Relaxed structures from a DFT study of Mo(NH)(CO) adsorbed on Mo/N-terminated β-Mo2N(001)

They can include metastable forms and reference structures, such as a clean host or a free molecule. Learned potentials proposed many of the starting structures, and made any amorphous part.

A slab (CHMo73N37O), relaxed in rev-vdW-DF2 with the first 72 atoms held:
113
Lattice="12.0037 0 0 -3.0009 9.0027 0 0 0 25" pbc="T T F"
Mo 1.511 1.5 6
Mo 7.512 1.5 6
Mo -1.49 4.501 6
Mo 4.511 4.501 6
Mo 1.51 7.502 6
Mo 7.512 7.502 6
N 0.01 0 6.094
N 6.012 0 6.094
N 3.011 3.001 6.094
N 9.013 3.001 6.094
N 0.01 6.002 6.094
N 6.012 6.002 6.094
Mo 4.511 1.5 6.188
Mo 10.513 1.5 6.188
Mo 1.511 4.501 6.188
Mo 7.512 4.501 6.188
Mo -1.49 7.502 6.188
Mo 4.511 7.502 6.188
Mo 3.011 0 7.997
Mo 9.013 0 7.997
Mo 0.01 3.001 7.997
Mo 6.012 3.001 7.997
Mo 3.011 6.002 7.997
Mo 9.013 6.002 7.997
N 1.511 1.5 8.091
N 7.512 1.5 8.091
N -1.49 4.501 8.091
N 4.511 4.501 8.091
N 1.51 7.502 8.091
N 7.512 7.502 8.091
Mo 0.01 0 8.185
Mo 6.012 0 8.185
Mo 3.011 3.001 8.185
Mo 9.013 3.001 8.185
Mo 0.01 6.002 8.185
Mo 6.012 6.002 8.185
Mo 4.511 1.5 9.993
Mo 10.513 1.5 9.993
Mo 1.511 4.501 9.993
Mo 7.512 4.501 9.993
Mo -1.49 7.502 9.993
Mo 4.511 7.502 9.993
N 3.011 0 10.088
N 9.013 0 10.088
N 0.01 3.001 10.088
N 6.012 3.001 10.088
N 3.011 6.002 10.088
N 9.013 6.002 10.088
Mo 1.511 1.5 10.182
Mo 7.512 1.5 10.182
Mo -1.49 4.501 10.182
Mo 4.511 4.501 10.182
Mo 1.51 7.502 10.182
Mo 7.512 7.502 10.182
Mo 0.01 0 11.99
Mo 6.012 0 11.99
Mo 3.011 3.001 11.99
Mo 9.013 3.001 11.99
Mo 0.01 6.002 11.99
Mo 6.012 6.002 11.99
N 4.511 1.5 12.084
N 10.513 1.5 12.084
N 1.511 4.501 12.084
N 7.512 4.501 12.084
N -1.49 7.502 12.084
N 4.511 7.502 12.084
Mo 3.011 0 12.178
Mo 9.013 0 12.178
Mo 0.01 3.001 12.178
Mo 6.012 3.001 12.178
Mo 3.011 6.002 12.178
Mo 9.013 6.002 12.178
Mo 7.51 7.488 13.877
N 0.015 5.988 14.048
N 5.994 0.034 14.062
N 3.004 2.999 14.071
N 9.012 3 14.085
Mo -1.409 4.403 14.12
N 5.987 6.032 14.072
N -2.986 8.988 14.086
Mo 1.51 1.46 14.195
Mo 7.505 1.542 14.208
Mo 10.517 1.509 14.249
Mo 4.539 4.46 14.151
Mo 7.448 4.488 14.193
Mo 1.51 7.507 14.162
Mo 4.47 7.519 14.238
Mo -1.431 7.585 14.239
Mo 4.467 1.476 14.264
Mo 1.499 4.503 14.27
Mo 9.04 5.975 15.933
N 7.525 7.504 15.887
Mo 3.031 0.007 16.017
Mo 0.02 3.007 16.016
Mo 3.022 6.043 15.984
Mo -0.034 6.058 16.035
Mo 6.034 0.016 16.055
Mo 9.115 0.057 16.075
Mo 2.978 3.019 16.064
Mo 6.129 3.126 16.137
Mo 8.872 3.182 16.104
Mo 5.903 5.903 16.09
Mo -0.003 0.089 16.152
N -1.41 4.48 16.305
N 1.516 7.517 16.341
N 1.557 1.507 16.398
N 7.52 1.495 16.369
N 4.408 4.479 16.363
C 7.503 4.641 17.202
N 10.506 0.019 17.764
Mo 7.599 6.958 17.814
H 10.45 0.709 18.521
O 7.574 5.102 18.501

A slab (CHMo73N37O), relaxed in rev-vdW-DF2 with the first 72 atoms held:
113
Lattice="12.0037 0 0 -3.0009 9.0027 0 0 0 25" pbc="T T F"
Mo 1.511 1.5 6
Mo 7.512 1.5 6
Mo -1.49 4.501 6
Mo 4.511 4.501 6
Mo 1.51 7.502 6
Mo 7.512 7.502 6
N 0.01 0 6.094
N 6.012 0 6.094
N 3.011 3.001 6.094
N 9.013 3.001 6.094
N 0.01 6.002 6.094
N 6.012 6.002 6.094
Mo 4.511 1.5 6.188
Mo 10.513 1.5 6.188
Mo 1.511 4.501 6.188
Mo 7.512 4.501 6.188
Mo -1.49 7.502 6.188
Mo 4.511 7.502 6.188
Mo 3.011 0 7.997
Mo 9.013 0 7.997
Mo 0.01 3.001 7.997
Mo 6.012 3.001 7.997
Mo 3.011 6.002 7.997
Mo 9.013 6.002 7.997
N 1.511 1.5 8.091
N 7.512 1.5 8.091
N -1.49 4.501 8.091
N 4.511 4.501 8.091
N 1.51 7.502 8.091
N 7.512 7.502 8.091
Mo 0.01 0 8.185
Mo 6.012 0 8.185
Mo 3.011 3.001 8.185
Mo 9.013 3.001 8.185
Mo 0.01 6.002 8.185
Mo 6.012 6.002 8.185
Mo 4.511 1.5 9.993
Mo 10.513 1.5 9.993
Mo 1.511 4.501 9.993
Mo 7.512 4.501 9.993
Mo -1.49 7.502 9.993
Mo 4.511 7.502 9.993
N 3.011 0 10.088
N 9.013 0 10.088
N 0.01 3.001 10.088
N 6.012 3.001 10.088
N 3.011 6.002 10.088
N 9.013 6.002 10.088
Mo 1.511 1.5 10.182
Mo 7.512 1.5 10.182
Mo -1.49 4.501 10.182
Mo 4.511 4.501 10.182
Mo 1.51 7.502 10.182
Mo 7.512 7.502 10.182
Mo 0.01 0 11.99
Mo 6.012 0 11.99
Mo 3.011 3.001 11.99
Mo 9.013 3.001 11.99
Mo 0.01 6.002 11.99
Mo 6.012 6.002 11.99
N 4.511 1.5 12.084
N 10.513 1.5 12.084
N 1.511 4.501 12.084
N 7.512 4.501 12.084
N -1.49 7.502 12.084
N 4.511 7.502 12.084
Mo 3.011 0 12.178
Mo 9.013 0 12.178
Mo 0.01 3.001 12.178
Mo 6.012 3.001 12.178
Mo 3.011 6.002 12.178
Mo 9.013 6.002 12.178
Mo 1.529 1.496 13.88
N 3.009 9.002 14.032
N 0.007 0.018 14.084
N 2.994 3.011 14.077
N 8.998 3.02 14.064
Mo 4.515 4.503 14.144
N 0 6.005 14.052
N 6.013 6.022 14.07
Mo 1.574 7.447 14.085
Mo 4.527 1.533 14.241
Mo 7.494 1.484 14.171
Mo 10.479 4.539 14.175
Mo -1.57 7.449 14.247
Mo 7.543 7.521 14.198
Mo 10.472 1.496 14.256
Mo 1.551 4.529 14.264
Mo 7.519 4.534 14.27
Mo 4.481 7.52 14.282
N 1.471 1.519 15.882
Mo 8.987 0.015 15.993
Mo -0.071 2.912 16.036
Mo 6.022 3.029 15.954
Mo -0.036 5.976 16.042
Mo 2.988 5.968 15.99
Mo 8.987 6.023 16.022
Mo 0.029 8.939 15.997
Mo 11.914 0.022 16.143
Mo 5.891 0.107 16.111
Mo 3.097 3.044 16.128
Mo 9.009 3.023 16.055
Mo 5.982 6.04 16.058
N 1.532 7.423 16.239
N 7.505 1.511 16.315
N 4.555 4.527 16.363
N 10.457 4.53 16.363
N 7.45 7.489 16.398
N -0.086 1.527 17.729
Mo 2.012 1.318 17.809
C 3.988 0.925 17.858
O 5.191 0.702 18.117
H 11.185 1.59 18.444

A slab (CHMo73N37O), relaxed in rev-vdW-DF2 with the first 72 atoms held:
113
Lattice="12.0037 0 0 -3.0009 9.0027 0 0 0 25" pbc="T T F"
Mo 1.511 1.5 6
Mo 7.512 1.5 6
Mo -1.49 4.501 6
Mo 4.511 4.501 6
Mo 1.51 7.502 6
Mo 7.512 7.502 6
N 0.01 0 6.094
N 6.012 0 6.094
N 3.011 3.001 6.094
N 9.013 3.001 6.094
N 0.01 6.002 6.094
N 6.012 6.002 6.094
Mo 4.511 1.5 6.188
Mo 10.513 1.5 6.188
Mo 1.511 4.501 6.188
Mo 7.512 4.501 6.188
Mo -1.49 7.502 6.188
Mo 4.511 7.502 6.188
Mo 3.011 0 7.997
Mo 9.013 0 7.997
Mo 0.01 3.001 7.997
Mo 6.012 3.001 7.997
Mo 3.011 6.002 7.997
Mo 9.013 6.002 7.997
N 1.511 1.5 8.091
N 7.512 1.5 8.091
N -1.49 4.501 8.091
N 4.511 4.501 8.091
N 1.51 7.502 8.091
N 7.512 7.502 8.091
Mo 0.01 0 8.185
Mo 6.012 0 8.185
Mo 3.011 3.001 8.185
Mo 9.013 3.001 8.185
Mo 0.01 6.002 8.185
Mo 6.012 6.002 8.185
Mo 4.511 1.5 9.993
Mo 10.513 1.5 9.993
Mo 1.511 4.501 9.993
Mo 7.512 4.501 9.993
Mo -1.49 7.502 9.993
Mo 4.511 7.502 9.993
N 3.011 0 10.088
N 9.013 0 10.088
N 0.01 3.001 10.088
N 6.012 3.001 10.088
N 3.011 6.002 10.088
N 9.013 6.002 10.088
Mo 1.511 1.5 10.182
Mo 7.512 1.5 10.182
Mo -1.49 4.501 10.182
Mo 4.511 4.501 10.182
Mo 1.51 7.502 10.182
Mo 7.512 7.502 10.182
Mo 0.01 0 11.99
Mo 6.012 0 11.99
Mo 3.011 3.001 11.99
Mo 9.013 3.001 11.99
Mo 0.01 6.002 11.99
Mo 6.012 6.002 11.99
N 4.511 1.5 12.084
N 10.513 1.5 12.084
N 1.511 4.501 12.084
N 7.512 4.501 12.084
N -1.49 7.502 12.084
N 4.511 7.502 12.084
Mo 3.011 0 12.178
Mo 9.013 0 12.178
Mo 0.01 3.001 12.178
Mo 6.012 3.001 12.178
Mo 3.011 6.002 12.178
Mo 9.013 6.002 12.178
Mo 4.491 4.506 13.882
N 0.012 6.003 14.031
Mo 1.506 1.5 14.147
N 3.026 2.99 14.076
N 9.028 2.982 14.065
N 6.014 5.983 14.084
Mo 1.448 7.557 14.084
N -2.993 8.982 14.07
N 3.021 9 14.052
Mo 7.547 1.463 14.175
Mo -1.471 4.518 14.172
Mo 1.496 4.469 14.242
Mo 7.482 7.484 14.197
Mo 4.591 7.555 14.246
Mo 4.471 1.472 14.264
Mo 10.507 1.469 14.27
Mo 7.554 4.506 14.256
Mo -1.46 7.485 14.282
N 4.547 4.477 15.884
Mo 3.034 0.033 15.989
Mo 6.059 0.027 16.042
Mo 0.001 2.972 15.956
Mo 6.094 3.089 16.036
Mo 9.039 5.986 15.993
Mo 2.994 6.068 15.999
Mo 6.038 8.982 16.021
Mo 2.928 2.954 16.127
Mo 9.018 2.978 16.055
Mo 0.13 5.895 16.111
Mo 6.112 5.979 16.142
Mo -2.962 8.964 16.058
N 1.49 7.582 16.238
N -1.482 4.49 16.316
N 1.466 1.473 16.366
N 7.57 1.471 16.363
N 7.573 7.513 16.396
N 6.11 4.479 17.728
Mo 4.012 4.69 17.811
C 2.037 5.082 17.862
O 0.832 5.303 18.116
H 6.844 4.415 18.442

A slab (CHMo73N37O), relaxed in rev-vdW-DF2 with the first 72 atoms held:
113
Lattice="12.0037 0 0 -3.0009 9.0027 0 0 0 25" pbc="T T F"
Mo 1.511 1.5 6
Mo 7.512 1.5 6
Mo -1.49 4.501 6
Mo 4.511 4.501 6
Mo 1.51 7.502 6
Mo 7.512 7.502 6
N 0.01 0 6.094
N 6.012 0 6.094
N 3.011 3.001 6.094
N 9.013 3.001 6.094
N 0.01 6.002 6.094
N 6.012 6.002 6.094
Mo 4.511 1.5 6.189
Mo 10.513 1.5 6.189
Mo 1.511 4.501 6.189
Mo 7.512 4.501 6.189
Mo -1.49 7.502 6.189
Mo 4.511 7.502 6.189
Mo 3.011 0 7.997
Mo 9.013 0 7.997
Mo 0.01 3.001 7.997
Mo 6.012 3.001 7.997
Mo 3.011 6.002 7.997
Mo 9.013 6.002 7.997
N 1.511 1.5 8.091
N 7.512 1.5 8.091
N -1.49 4.501 8.091
N 4.511 4.501 8.091
N 1.51 7.502 8.091
N 7.512 7.502 8.091
Mo 0.01 0 8.185
Mo 6.012 0 8.185
Mo 3.011 3.001 8.185
Mo 9.013 3.001 8.185
Mo 0.01 6.002 8.185
Mo 6.012 6.002 8.185
Mo 4.511 1.5 9.993
Mo 10.513 1.5 9.993
Mo 1.511 4.501 9.993
Mo 7.512 4.501 9.993
Mo -1.49 7.502 9.993
Mo 4.511 7.502 9.993
N 3.011 0 10.088
N 9.013 0 10.088
N 0.01 3.001 10.088
N 6.012 3.001 10.088
N 3.011 6.002 10.088
N 9.013 6.002 10.088
Mo 1.511 1.5 10.182
Mo 7.512 1.5 10.182
Mo -1.49 4.501 10.182
Mo 4.511 4.501 10.182
Mo 1.51 7.502 10.182
Mo 7.512 7.502 10.182
Mo 0.01 0 11.99
Mo 6.012 0 11.99
Mo 3.011 3.001 11.99
Mo 9.013 3.001 11.99
Mo 0.01 6.002 11.99
Mo 6.012 6.002 11.99
N 4.511 1.5 12.084
N 10.513 1.5 12.084
N 1.511 4.501 12.084
N 7.512 4.501 12.084
N -1.49 7.502 12.084
N 4.511 7.502 12.084
Mo 3.011 0 12.178
Mo 9.013 0 12.178
Mo 0.01 3.001 12.178
Mo 6.012 3.001 12.178
Mo 3.011 6.002 12.178
Mo 9.013 6.002 12.178
N 5.997 0 14.043
N 2.999 3.02 14.038
N 9.018 2.992 14.049
Mo 7.593 1.437 14.077
Mo 4.521 4.475 14.089
N -0.007 6.013 14.062
N 6.003 6.009 14.057
N -2.992 9.001 14.068
Mo 1.533 1.527 14.169
Mo 4.451 1.495 14.243
Mo 10.498 4.508 14.161
Mo 7.541 4.55 14.22
Mo 4.531 7.539 14.248
Mo 7.518 7.464 14.185
Mo 1.458 7.553 14.161
Mo 10.518 1.505 14.267
Mo 1.481 4.471 14.264
Mo -1.478 7.531 14.262
Mo 2.913 6.115 15.931
Mo 2.979 0.008 15.989
Mo 6.003 0.008 16.026
Mo 6.122 2.916 16.006
Mo 0.017 3.003 15.981
Mo 5.991 8.965 15.998
Mo 12 0.004 16.056
Mo 8.98 3.119 16.079
Mo 8.954 5.922 16.051
Mo 0.04 6.024 16.05
Mo 6.095 6.029 16.107
Mo 2.974 2.922 16.207
N 4.33 4.755 16.16
N 7.582 1.442 16.262
N -1.413 4.514 16.294
N 1.464 1.479 16.354
N 1.445 7.606 16.386
N 7.557 7.554 16.376
C 6.995 4.51 17.575
O 8.297 4.521 17.722
Mo 5.069 3.95 17.846
N 3.331 3.017 18.177
H 2.797 2.624 18.957

A slab (CHMo73N37O), relaxed in rev-vdW-DF2 with the first 72 atoms held:
113
Lattice="12.0037 0 0 -3.0009 9.0027 0 0 0 25" pbc="T T F"
Mo 1.511 1.5 6
Mo 7.512 1.5 6
Mo -1.49 4.501 6
Mo 4.511 4.501 6
Mo 1.51 7.502 6
Mo 7.512 7.502 6
N 0.01 0 6.094
N 6.012 0 6.094
N 3.011 3.001 6.094
N 9.013 3.001 6.094
N 0.01 6.002 6.094
N 6.012 6.002 6.094
Mo 4.511 1.5 6.188
Mo 10.513 1.5 6.188
Mo 1.511 4.501 6.188
Mo 7.512 4.501 6.188
Mo -1.49 7.502 6.188
Mo 4.511 7.502 6.188
Mo 3.011 0 7.997
Mo 9.013 0 7.997
Mo 0.01 3.001 7.997
Mo 6.012 3.001 7.997
Mo 3.011 6.002 7.997
Mo 9.013 6.002 7.997
N 1.511 1.5 8.091
N 7.512 1.5 8.091
N -1.49 4.501 8.091
N 4.511 4.501 8.091
N 1.51 7.502 8.091
N 7.512 7.502 8.091
Mo 0.01 0 8.185
Mo 6.012 0 8.185
Mo 3.011 3.001 8.185
Mo 9.013 3.001 8.185
Mo 0.01 6.002 8.185
Mo 6.012 6.002 8.185
Mo 4.511 1.5 9.993
Mo 10.513 1.5 9.993
Mo 1.511 4.501 9.993
Mo 7.512 4.501 9.993
Mo -1.49 7.502 9.993
Mo 4.511 7.502 9.993
N 3.011 0 10.088
N 9.013 0 10.088
N 0.01 3.001 10.088
N 6.012 3.001 10.088
N 3.011 6.002 10.088
N 9.013 6.002 10.088
Mo 1.511 1.5 10.182
Mo 7.512 1.5 10.182
Mo -1.49 4.501 10.182
Mo 4.511 4.501 10.182
Mo 1.51 7.502 10.182
Mo 7.512 7.502 10.182
Mo 0.01 0 11.99
Mo 6.012 0 11.99
Mo 3.011 3.001 11.99
Mo 9.013 3.001 11.99
Mo 0.01 6.002 11.99
Mo 6.012 6.002 11.99
N 4.511 1.5 12.084
N 10.513 1.5 12.084
N 1.511 4.501 12.084
N 7.512 4.501 12.084
N -1.49 7.502 12.084
N 4.511 7.502 12.084
Mo 3.011 0 12.178
Mo 9.013 0 12.178
Mo 0.01 3.001 12.178
Mo 6.012 3.001 12.178
Mo 3.011 6.002 12.178
Mo 9.013 6.002 12.178
N 3.015 2.997 14.04
N 5.98 6.011 14.049
N -2.988 8.983 14.037
N 6.009 0.01 14.057
Mo 1.524 1.499 14.14
N 9.006 3.016 14.085
Mo 4.49 4.517 14.147
Mo 10.474 4.52 14.139
N 0.023 5.993 14.051
Mo 7.46 7.516 14.096
Mo 7.524 1.507 14.168
Mo 10.531 1.473 14.2
Mo 7.523 4.515 14.248
Mo 1.512 7.504 14.16
Mo 4.545 1.535 14.258
Mo 1.567 4.547 14.254
Mo -1.511 7.465 14.251
Mo 4.465 7.48 14.252
Mo 6.045 3.037 15.984
Mo 0.028 5.994 16.039
Mo 3.025 6.042 15.992
Mo 6.017 5.991 16.041
Mo 9.025 5.982 15.973
Mo 2.973 0.012 16.149
Mo 5.987 0.009 16.051
Mo 9.059 0.112 16.099
Mo -0.005 2.946 16.064
Mo 9.182 2.874 16.103
Mo 3.141 3.127 16.051
Mo 8.784 8.897 16.09
N 1.704 1.732 16.208
N 7.458 1.531 16.308
N -1.495 4.554 16.32
N 7.443 7.415 16.307
N 1.526 7.481 16.346
N 4.573 4.58 16.377
C 10.537 1.47 17.245
Mo 0.749 1.101 17.914
N 2.528 0.21 18.099
O 10.869 1.559 18.552
H -0.142 8.573 18.83
